Relaxed point defects in Nb3Ge (Pm-3n)

Each is one defect in a periodic cell, named by the atoms that it adds and removes. Nearby atoms may have rearranged, and its site needn't be the most stable one. Unless it was free, the lattice is the bulk crystal's, which may come from another functional.

Ag in place of one Ge atom (AgGe15Nb48), relaxed in r2SCAN:
64
Lattice="10.2939 0 0 0 10.2939 0 0 0 10.2939" pbc="T T T"
Ag 0 0 0
Ge 5.147 0 0
Nb 2.64 1.279 0
Nb 7.654 1.279 0
Nb 2.55 3.838 0
Nb 7.744 3.838 0
Ge 0 5.147 0
Ge 5.147 5.147 0
Nb 2.55 6.456 0
Nb 7.744 6.456 0
Nb 2.64 9.015 0
Nb 7.654 9.015 0
Nb 0 2.64 1.279
Nb 5.147 2.581 1.277
Nb 0 7.654 1.279
Nb 5.147 7.713 1.277
Nb 1.279 0 2.64
Nb 3.838 0 2.55
Nb 6.456 0 2.55
Nb 9.015 0 2.64
Ge 2.582 2.582 2.582
Ge 7.712 2.582 2.582
Nb 1.277 5.147 2.581
Nb 3.862 5.147 2.571
Nb 6.432 5.147 2.571
Nb 9.017 5.147 2.581
Ge 2.582 7.712 2.582
Ge 7.712 7.712 2.582
Nb 0 2.55 3.838
Nb 0 7.744 3.838
Nb 5.147 2.571 3.862
Nb 5.147 7.723 3.862
Ge 0 0 5.147
Ge 5.147 0 5.147
Nb 2.581 1.277 5.147
Nb 7.713 1.277 5.147
Nb 2.571 3.862 5.147
Nb 7.723 3.862 5.147
Ge 0 5.147 5.147
Ge 5.147 5.147 5.147
Nb 2.571 6.432 5.147
Nb 7.723 6.432 5.147
Nb 2.581 9.017 5.147
Nb 7.713 9.017 5.147
Nb 5.147 2.571 6.432
Nb 5.147 7.723 6.432
Nb 0 2.55 6.456
Nb 0 7.744 6.456
Nb 1.279 0 7.654
Nb 3.838 0 7.744
Nb 6.456 0 7.744
Nb 9.015 0 7.654
Ge 2.582 2.582 7.712
Ge 7.712 2.582 7.712
Nb 1.277 5.147 7.713
Nb 3.862 5.147 7.723
Nb 6.432 5.147 7.723
Nb 9.017 5.147 7.713
Ge 2.582 7.712 7.712
Ge 7.712 7.712 7.712
Nb 0 2.64 9.015
Nb 5.147 2.581 9.017
Nb 0 7.654 9.015
Nb 5.147 7.713 9.017

Zr in place of one Nb atom (Ge16Nb47Zr), relaxed in r2SCAN:
64
Lattice="10.2939 0 0 0 10.2939 0 0 0 10.2939" pbc="T T T"
Ge 0.003 5.147 0.001
Ge 5.147 5.147 0.003
Nb 5.154 2.579 1.277
Nb 10.275 2.592 1.277
Nb 5.154 7.715 1.277
Nb 10.275 7.702 1.277
Zr 1.287 0 2.573
Nb 3.928 0 2.573
Nb 6.434 0 2.573
Nb 8.94 0 2.573
Ge 2.58 2.598 2.573
Ge 7.716 2.589 2.573
Nb 1.284 5.147 2.573
Nb 3.86 5.147 2.573
Nb 6.427 5.147 2.573
Nb 9.002 5.147 2.573
Ge 2.58 7.696 2.573
Ge 7.716 7.705 2.573
Nb 5.154 2.579 3.87
Nb 10.275 2.592 3.87
Nb 5.154 7.715 3.87
Nb 10.275 7.702 3.87
Nb 2.573 3.862 5.15
Nb 7.721 3.859 5.15
Ge 0.003 5.147 5.146
Ge 5.147 5.147 5.144
Nb 2.573 6.432 5.15
Nb 7.721 6.435 5.15
Ge 5.151 0 5.162
Ge 10.287 0 5.171
Nb 2.592 1.297 5.165
Nb 7.714 1.297 5.152
Nb 2.592 8.997 5.165
Nb 7.714 8.997 5.152
Nb 0 2.576 6.435
Nb 5.147 2.576 6.433
Nb 0 7.718 6.435
Nb 5.147 7.718 6.433
Nb 1.29 0 7.72
Nb 3.865 0 7.72
Nb 6.44 0 7.72
Nb 9.008 0 7.72
Ge 2.571 2.572 7.72
Ge 7.72 2.571 7.72
Nb 1.287 5.147 7.72
Nb 3.859 5.147 7.72
Nb 6.434 5.147 7.72
Nb 9.008 5.147 7.72
Ge 2.571 7.722 7.72
Ge 7.72 7.723 7.72
Nb 0 2.576 9.006
Nb 5.147 2.576 9.008
Nb 0 7.718 9.006
Nb 5.147 7.718 9.008
Ge 5.151 0 10.279
Ge 10.287 0 10.27
Nb 2.592 1.297 10.276
Nb 7.714 1.297 10.288
Nb 2.573 3.862 10.291
Nb 7.721 3.859 10.291
Nb 2.573 6.432 10.291
Nb 7.721 6.435 10.291
Nb 2.592 8.997 10.276
Nb 7.714 8.997 10.288

Zr in place of one Ge atom (Ge15Nb48Zr), relaxed in r2SCAN:
64
Lattice="10.2939 0 0 0 10.2939 0 0 0 10.2939" pbc="T T T"
Zr 0 0 0
Ge 5.147 0 0
Nb 2.639 1.287 0
Nb 7.655 1.287 0
Nb 2.558 3.868 0
Nb 7.736 3.868 0
Ge 0 5.147 0
Ge 5.147 5.147 0
Nb 2.558 6.426 0
Nb 7.736 6.426 0
Nb 2.639 9.007 0
Nb 7.655 9.007 0
Nb 0 2.639 1.287
Nb 5.147 2.571 1.274
Nb 0 7.655 1.287
Nb 5.147 7.723 1.274
Nb 1.287 0 2.639
Nb 3.868 0 2.558
Nb 6.426 0 2.558
Nb 9.007 0 2.639
Ge 2.582 2.582 2.582
Ge 7.712 2.582 2.582
Nb 1.274 5.147 2.571
Nb 3.865 5.147 2.576
Nb 6.429 5.147 2.576
Nb 9.02 5.147 2.571
Ge 2.582 7.712 2.582
Ge 7.712 7.712 2.582
Nb 0 2.558 3.868
Nb 5.147 2.576 3.865
Nb 0 7.736 3.868
Nb 5.147 7.718 3.865
Ge 0 0 5.147
Ge 5.147 0 5.147
Nb 2.571 1.274 5.147
Nb 7.723 1.274 5.147
Nb 2.576 3.865 5.147
Nb 7.718 3.865 5.147
Ge 0 5.147 5.147
Ge 5.147 5.147 5.147
Nb 2.576 6.429 5.147
Nb 7.718 6.429 5.147
Nb 2.571 9.02 5.147
Nb 7.723 9.02 5.147
Nb 0 2.558 6.426
Nb 5.147 2.576 6.429
Nb 0 7.736 6.426
Nb 5.147 7.718 6.429
Nb 1.287 0 7.655
Nb 3.868 0 7.736
Nb 6.426 0 7.736
Nb 9.007 0 7.655
Ge 2.582 2.582 7.712
Ge 7.712 2.582 7.712
Nb 1.274 5.147 7.723
Nb 3.865 5.147 7.718
Nb 6.429 5.147 7.718
Nb 9.02 5.147 7.723
Ge 2.582 7.712 7.712
Ge 7.712 7.712 7.712
Nb 0 2.639 9.007
Nb 5.147 2.571 9.02
Nb 0 7.655 9.007
Nb 5.147 7.723 9.02
